Relaxed structures from a DFT study of CH3CCCCH2 adsorbed on Mo(110)

They can include metastable forms and reference structures, such as a clean host or a free molecule. Learned potentials proposed many of the starting structures, and made any amorphous part.

A slab (C5H5Mo64), relaxed in rev-vdW-DF2 with the first 32 atoms held:
74
Lattice="10.9074 0 0 -3.6358 10.2836 0 0 0 22.5" pbc="T T F"
Mo 0 0 6
Mo 2.727 0 6
Mo 5.454 0 6
Mo 8.181 0 6
Mo -0.909 2.571 6
Mo 1.818 2.571 6
Mo 4.545 2.571 6
Mo 7.272 2.571 6
Mo -1.818 5.142 6
Mo 0.909 5.142 6
Mo 3.636 5.142 6
Mo 6.363 5.142 6
Mo -2.727 7.713 6
Mo 0 7.713 6
Mo 2.727 7.713 6
Mo 5.454 7.713 6
Mo 0.909 1.285 8.226
Mo 3.636 1.285 8.226
Mo 6.363 1.285 8.226
Mo 9.089 1.285 8.226
Mo 0 3.856 8.226
Mo 2.727 3.856 8.226
Mo 5.454 3.856 8.226
Mo 8.181 3.856 8.226
Mo -0.909 6.427 8.226
Mo 1.818 6.427 8.226
Mo 4.545 6.427 8.226
Mo 7.272 6.427 8.226
Mo -1.818 8.998 8.226
Mo 0.909 8.998 8.226
Mo 3.636 8.998 8.226
Mo 6.363 8.998 8.226
Mo 7.288 2.603 10.422
Mo -0.925 10.267 10.437
Mo 5.438 0.007 10.482
Mo -0.902 2.57 10.454
Mo 1.826 2.558 10.48
Mo 4.556 2.562 10.496
Mo -1.812 5.147 10.46
Mo 0.906 5.142 10.452
Mo 3.646 5.134 10.48
Mo 6.37 5.154 10.451
Mo -0.003 7.7 10.461
Mo 2.724 7.713 10.467
Mo 5.443 7.713 10.465
Mo 8.173 7.705 10.461
Mo 4.542 10.282 10.463
Mo 7.27 10.279 10.453
Mo 0.886 1.272 12.615
Mo 6.433 1.257 12.632
Mo 9.125 1.278 12.589
Mo -0.004 3.857 12.596
Mo 8.183 3.853 12.582
Mo -0.905 6.422 12.595
Mo 1.828 6.442 12.604
Mo 4.525 6.44 12.609
Mo 7.256 6.39 12.594
Mo -1.842 8.998 12.59
Mo 0.881 8.97 12.601
Mo 6.368 8.991 12.609
Mo 3.542 1.193 12.725
Mo 5.461 3.834 12.683
Mo 2.696 3.891 12.65
Mo 3.683 8.957 12.662
C 5.004 2.076 14.114
C 3.906 2.982 14.191
C 5.109 0.668 14.289
C 6.37 0.007 14.563
H 2.706 9.179 14.706
H 7.028 0.473 15.307
H 2.323 3.818 15.447
C 3.268 3.257 15.541
H 3.052 2.307 16.059
H 3.953 3.856 16.163

A slab (C5H5Mo64), relaxed in rev-vdW-DF2 with the first 32 atoms held:
74
Lattice="10.9074 0 0 -3.6358 10.2836 0 0 0 22.5" pbc="T T F"
Mo 0 0 6
Mo 2.727 0 6
Mo 5.454 0 6
Mo 8.181 0 6
Mo -0.909 2.571 6
Mo 1.818 2.571 6
Mo 4.545 2.571 6
Mo 7.272 2.571 6
Mo -1.818 5.142 6
Mo 0.909 5.142 6
Mo 3.636 5.142 6
Mo 6.363 5.142 6
Mo -2.727 7.713 6
Mo 0 7.713 6
Mo 2.727 7.713 6
Mo 5.454 7.713 6
Mo 0.909 1.285 8.226
Mo 3.636 1.285 8.226
Mo 6.363 1.285 8.226
Mo 9.089 1.285 8.226
Mo 0 3.856 8.226
Mo 2.727 3.856 8.226
Mo 5.454 3.856 8.226
Mo 8.181 3.856 8.226
Mo -0.909 6.427 8.226
Mo 1.818 6.427 8.226
Mo 4.545 6.427 8.226
Mo 7.272 6.427 8.226
Mo -1.818 8.998 8.226
Mo 0.909 8.998 8.226
Mo 3.636 8.998 8.226
Mo 6.363 8.998 8.226
Mo 0.906 5.146 10.447
Mo 2.728 7.706 10.447
Mo -0.922 10.267 10.446
Mo 1.799 10.255 10.424
Mo 8.182 0 10.461
Mo 10.904 0.005 10.459
Mo -0.909 2.572 10.457
Mo 1.827 2.569 10.474
Mo 4.55 2.556 10.483
Mo 7.256 2.584 10.495
Mo -1.808 5.138 10.459
Mo 3.651 5.136 10.49
Mo 6.373 5.156 10.452
Mo -2.727 7.718 10.467
Mo -0.006 7.705 10.463
Mo 5.452 7.716 10.454
Mo 0.899 1.294 12.602
Mo 9.167 1.25 12.615
Mo 8.213 3.842 12.633
Mo -0.016 3.854 12.603
Mo -0.905 6.433 12.593
Mo 1.813 6.436 12.605
Mo 7.264 6.449 12.577
Mo 4.521 6.489 12.612
Mo -1.791 9.032 12.594
Mo 0.922 9.001 12.578
Mo 3.648 8.998 12.61
Mo 6.369 8.994 12.611
Mo 6.451 1.2 12.676
Mo 3.653 1.314 12.672
Mo 2.662 3.887 12.653
Mo 5.474 3.976 12.746
C 5.081 2.239 14.059
C 3.889 3.039 14.215
C 6.445 2.539 14.305
C 6.95 3.793 14.73
H 8.048 3.888 14.904
H 6.385 4.459 15.393
C 3.406 3.424 15.601
H 2.564 4.133 15.558
H 3.064 2.525 16.141
H 4.212 3.893 16.189

A slab (C5H5Mo64), relaxed in rev-vdW-DF2 with the first 32 atoms held:
74
Lattice="10.9074 0 0 -3.6358 10.2836 0 0 0 22.5" pbc="T T F"
Mo 0 0 6
Mo 2.727 0 6
Mo 5.454 0 6
Mo 8.181 0 6
Mo -0.909 2.571 6
Mo 1.818 2.571 6
Mo 4.545 2.571 6
Mo 7.272 2.571 6
Mo -1.818 5.142 6
Mo 0.909 5.142 6
Mo 3.636 5.142 6
Mo 6.363 5.142 6
Mo -2.727 7.713 6
Mo 0 7.713 6
Mo 2.727 7.713 6
Mo 5.454 7.713 6
Mo 0.909 1.285 8.226
Mo 3.636 1.285 8.226
Mo 6.363 1.285 8.226
Mo 9.089 1.285 8.226
Mo 0 3.856 8.226
Mo 2.727 3.856 8.226
Mo 5.454 3.856 8.226
Mo 8.181 3.856 8.226
Mo -0.909 6.427 8.226
Mo 1.818 6.427 8.226
Mo 4.545 6.427 8.226
Mo 7.272 6.427 8.226
Mo -1.818 8.998 8.226
Mo 0.909 8.998 8.226
Mo 3.636 8.998 8.226
Mo 6.363 8.998 8.226
Mo 10 2.537 10.442
Mo 6.367 5.146 10.45
Mo 3.652 5.162 10.434
Mo 7.274 10.271 10.44
Mo 2.712 0.009 10.473
Mo 1.811 2.584 10.478
Mo 4.551 2.569 10.459
Mo 7.271 2.569 10.458
Mo 0.919 5.147 10.478
Mo 9.087 5.143 10.468
Mo 0.007 7.711 10.485
Mo 2.74 7.718 10.458
Mo 5.456 7.717 10.467
Mo 8.177 7.718 10.453
Mo 1.819 10.282 10.457
Mo 4.543 10.279 10.472
Mo 3.721 1.221 12.591
Mo 6.38 1.277 12.615
Mo 9.116 1.282 12.579
Mo 5.457 3.846 12.609
Mo -0.125 3.886 12.622
Mo 8.139 3.874 12.602
Mo 4.545 6.406 12.591
Mo 7.275 6.43 12.601
Mo -1.828 9.041 12.603
Mo 0.906 8.992 12.614
Mo 3.603 8.957 12.596
Mo 6.379 9.006 12.598
Mo 2.835 3.796 12.672
Mo 1.791 6.371 12.699
Mo -0.946 6.502 12.663
Mo 0.932 1.337 12.774
C 1.321 4.567 14.024
C 1.498 3.148 14.19
C 0.276 5.54 14.219
C 1.001 2.036 14.946
H 1.735 1.367 15.414
H 0.082 2.156 15.531
H -1.215 6.428 15.541
C -0.311 5.8 15.591
H -0.582 4.853 16.087
H 0.427 6.327 16.219

A slab (C5H5Mo64), relaxed in rev-vdW-DF2 with the first 32 atoms held:
74
Lattice="10.9074 0 0 -3.6358 10.2836 0 0 0 22.5" pbc="T T F"
Mo 0 0 6
Mo 2.727 0 6
Mo 5.454 0 6
Mo 8.181 0 6
Mo -0.909 2.571 6
Mo 1.818 2.571 6
Mo 4.545 2.571 6
Mo 7.272 2.571 6
Mo -1.818 5.142 6
Mo 0.909 5.142 6
Mo 3.636 5.142 6
Mo 6.363 5.142 6
Mo -2.727 7.713 6
Mo 0 7.713 6
Mo 2.727 7.713 6
Mo 5.454 7.713 6
Mo 0.909 1.285 8.226
Mo 3.636 1.285 8.226
Mo 6.363 1.285 8.226
Mo 9.089 1.285 8.226
Mo 0 3.856 8.226
Mo 2.727 3.856 8.226
Mo 5.454 3.856 8.226
Mo 8.181 3.856 8.226
Mo -0.909 6.427 8.226
Mo 1.818 6.427 8.226
Mo 4.545 6.427 8.226
Mo 7.272 6.427 8.226
Mo -1.818 8.998 8.226
Mo 0.909 8.998 8.226
Mo 3.636 8.998 8.226
Mo 6.363 8.998 8.226
Mo 2.715 0.005 10.441
Mo 8.196 0.012 10.446
Mo 4.545 2.563 10.449
Mo 3.624 5.127 10.441
Mo 5.463 0 10.473
Mo -0.902 2.579 10.465
Mo 1.812 2.569 10.462
Mo 7.27 2.575 10.458
Mo -1.811 5.141 10.456
Mo 0.909 5.14 10.468
Mo 6.373 5.129 10.451
Mo 0.007 7.714 10.482
Mo 2.731 7.696 10.492
Mo 5.442 7.728 10.495
Mo 8.179 7.713 10.463
Mo -3.63 10.282 10.453
Mo 0.895 1.256 12.601
Mo 3.596 1.272 12.587
Mo 6.302 1.314 12.64
Mo 9.108 1.293 12.566
Mo 5.463 3.842 12.614
Mo 8.181 3.844 12.611
Mo 0.029 3.897 12.601
Mo 2.733 3.871 12.576
Mo 4.642 6.33 12.647
Mo -0.9 6.418 12.611
Mo 7.358 6.357 12.599
Mo -1.874 8.985 12.599
Mo 0.801 8.989 12.61
Mo 1.881 6.527 12.734
Mo 6.336 8.922 12.684
Mo 3.647 9.171 12.732
C 3.463 7.442 14.041
C 4.838 7.92 14.182
C 2.273 8.266 14.189
C 2.509 9.585 14.749
H 1.647 10.241 14.933
H 6.556 8.52 15.394
C 5.543 8.093 15.513
H 3.285 9.696 15.514
H 5.661 7.116 16.009
H 4.985 8.76 16.191

A slab (C5H5Mo64), relaxed in rev-vdW-DF2 with the first 32 atoms held:
74
Lattice="10.9074 0 0 -3.6358 10.2836 0 0 0 22.5" pbc="T T F"
Mo 0 0 6
Mo 2.727 0 6
Mo 5.454 0 6
Mo 8.181 0 6
Mo -0.909 2.571 6
Mo 1.818 2.571 6
Mo 4.545 2.571 6
Mo 7.272 2.571 6
Mo -1.818 5.142 6
Mo 0.909 5.142 6
Mo 3.636 5.142 6
Mo 6.363 5.142 6
Mo -2.727 7.713 6
Mo 0 7.713 6
Mo 2.727 7.713 6
Mo 5.454 7.713 6
Mo 0.909 1.285 8.226
Mo 3.636 1.285 8.226
Mo 6.363 1.285 8.226
Mo 9.089 1.285 8.226
Mo 0 3.856 8.226
Mo 2.727 3.856 8.226
Mo 5.454 3.856 8.226
Mo 8.181 3.856 8.226
Mo -0.909 6.427 8.226
Mo 1.818 6.427 8.226
Mo 4.545 6.427 8.226
Mo 7.272 6.427 8.226
Mo -1.818 8.998 8.226
Mo 0.909 8.998 8.226
Mo 3.636 8.998 8.226
Mo 6.363 8.998 8.226
Mo 9.068 5.136 10.438
Mo 5.454 7.707 10.449
Mo 8.173 7.703 10.444
Mo 2.742 0 10.489
Mo 5.466 0.015 10.451
Mo 8.186 0.001 10.456
Mo 10.9 0.005 10.457
Mo -0.908 2.577 10.457
Mo 1.823 2.575 10.469
Mo 4.537 2.577 10.463
Mo 7.272 2.574 10.468
Mo 0.89 5.15 10.477
Mo 3.627 5.144 10.464
Mo 6.352 5.141 10.465
Mo 0 7.7 10.473
Mo 2.747 7.7 10.453
Mo 0.828 1.345 12.594
Mo 6.382 1.291 12.578
Mo 9.077 1.297 12.619
Mo 2.722 3.823 12.608
Mo 5.424 3.819 12.596
Mo -0.005 3.87 12.603
Mo 8.197 3.888 12.584
Mo 4.552 6.437 12.623
Mo 7.267 6.436 12.586
Mo 1.068 8.999 12.59
Mo 3.681 9.001 12.604
Mo 6.376 9.021 12.607
Mo 3.572 1.205 12.696
Mo 1.941 6.378 12.738
Mo -0.899 6.476 12.689
Mo -1.899 9.076 12.669
C -0.38 8.296 14.032
C -0.35 9.726 14.17
C 0.305 7.074 14.307
C 1.447 6.683 15.028
H 3.487 1.269 15.366
H 1.52 5.641 15.354
C 3.399 0.172 15.493
H 2.007 7.405 15.632
H 0.654 10.119 16.049
H -1.134 10.276 16.108
